Relaxed surfaces of BaCu2O4 (Imma)

Miller indices refer to the conventional cell with roughly a = 9.2 Å, b = 5.3 Å, c = 9.0 Å. A slab's termination, or an adsorbate's site, needn't be the most stable one. Unless it was free, the lattice is the bulk crystal's, which may come from another functional.

A (101) slab (4 Ba, 8 Cu and 16 O atoms), relaxed in r2SCAN with the first 14 atoms held:
28
Lattice="5.3401 0 0 2.6701 6.4145 0 0 0 27.1646" pbc="T T F"
O 2.725 4.154 11.085
O 5.286 4.154 11.085
Cu 6.675 3.338 11.923
Ba 1.335 0.087 11.969
Cu 4.005 3.249 12.014
O 2.615 2.434 12.852
O 5.395 2.434 12.852
O 2.67 5.702 14.312
O 5.34 5.702 14.312
Cu 4.005 0.264 15.082
Ba 6.675 3.38 15.175
Cu 1.335 0.083 15.268
O 2.67 1.059 16.037
O 5.34 1.059 16.037
O 2.682 5.392 8.089
O 5.329 5.392 8.089
Cu 1.335 0.028 8.724
Ba 4.005 3.243 8.812
Cu 6.675 6.323 8.847
O 2.673 0.959 9.531
O 5.337 0.959 9.531
O 2.629 4.394 17.604
O 5.381 4.394 17.604
Ba 4.005 0.288 18.31
Cu 4.005 3.461 18.347
Cu 6.675 3.377 18.385
O 2.702 2.432 19.065
O 5.309 2.432 19.065

A (101) slab (8 Ba, 16 Cu and 32 O atoms), relaxed in r2SCAN:
56
Lattice="6.9481 0 0 2.8437 9.8602 0 0 0 28.6244" pbc="T T F"
O 5.927 6.66 8.117
Ba 6.326 1.34 8.327
Cu 6.617 5.118 8.631
O 6.459 7.821 8.64
Cu 5.485 9.303 8.607
O 1.753 0.889 8.818
O 7.15 3.587 9.176
O 4.107 4.528 10.256
O 3.06 7.06 10.28
O 8.931 9.492 10.366
O 4.974 1.999 10.471
Ba 2.301 2.582 10.909
Cu 3.47 8.654 11.026
Cu 5.484 3.659 11.057
Cu 4.387 6.123 11.075
Ba 7.474 7.368 11.218
Cu 6.28 1.123 11.397
O 4.801 7.735 11.84
O 5.801 5.263 11.85
O 0.834 0.321 12.022
O 6.669 2.736 12.12
O 3.783 1.645 13.42
O 2.748 3.984 13.368
O 8.744 6.576 13.467
O 7.795 8.961 13.485
Cu 1.491 4.956 14.223
Cu 3.649 0.076 14.313
Cu 2.433 2.455 14.311
Ba 5.389 3.761 14.311
Ba 3.536 8.63 14.313
Cu 7.434 7.436 14.401
O 1.131 3.43 15.14
O 2.299 0.886 15.205
O 7.129 5.815 15.157
O 6.177 8.408 15.256
O 9.205 9.656 16.504
O 5.248 2.211 16.602
O 4.125 4.657 16.784
O 3.125 7.129 16.774
Cu 6.75 1.408 17.227
Ba 1.451 5.024 17.406
Cu 4.539 6.269 17.55
Cu 5.455 3.737 17.598
Cu 3.442 8.733 17.567
Ba 6.624 9.81 17.715
O 1.108 0.533 18.153
O 6.942 2.9 18.259
O 5.865 5.332 18.344
O 4.818 7.864 18.369
O 8.724 8.805 19.448
O 4.329 1.643 19.806
Cu 3.44 3.089 20.018
O 2.466 4.57 19.985
Cu 2.309 7.273 19.993
Ba 6.704 1.192 20.298
O 2.999 5.732 20.508

A (101) slab (6 Ba, 12 Cu and 24 O atoms), relaxed in r2SCAN with the first 18 atoms held:
42
Lattice="5.3401 0 0 2.6701 6.4145 0 0 0 33.5768" pbc="T T F"
O 2.615 2.434 12.852
O 5.395 2.434 12.852
O 2.67 5.702 14.312
O 5.34 5.702 14.312
Cu 4.005 0.264 15.082
Ba 6.675 3.38 15.175
Cu 1.335 0.083 15.268
O 2.67 1.059 16.037
O 5.34 1.059 16.037
O 2.615 4.327 17.497
O 5.395 4.327 17.497
Cu 4.005 3.511 18.335
Ba 4.005 0.26 18.381
Cu 6.675 3.423 18.426
O 2.725 2.607 19.265
O 5.286 2.607 19.265
O 2.67 5.875 20.724
O 5.34 5.875 20.724
O 2.681 5.383 8.081
O 5.329 5.383 8.081
Cu 1.335 0.023 8.707
Ba 4.005 3.245 8.837
Cu 6.675 6.319 8.832
O 2.673 0.957 9.513
O 5.337 0.957 9.513
O 2.729 4.16 11.115
O 5.281 4.16 11.115
Ba 1.335 0.109 11.936
Cu 6.675 3.343 11.936
Cu 4.005 3.26 12.043
Cu 1.335 0.448 21.46
Ba 4.005 3.577 21.629
Cu 4.005 0.268 21.658
O 2.666 1.247 22.407
O 5.344 1.247 22.407
O 2.711 4.58 24.042
O 5.299 4.58 24.042
Ba 1.335 0.482 24.69
Cu 4.005 3.562 24.824
Cu 6.675 3.645 24.783
O 2.639 2.61 25.492
O 5.371 2.61 25.492
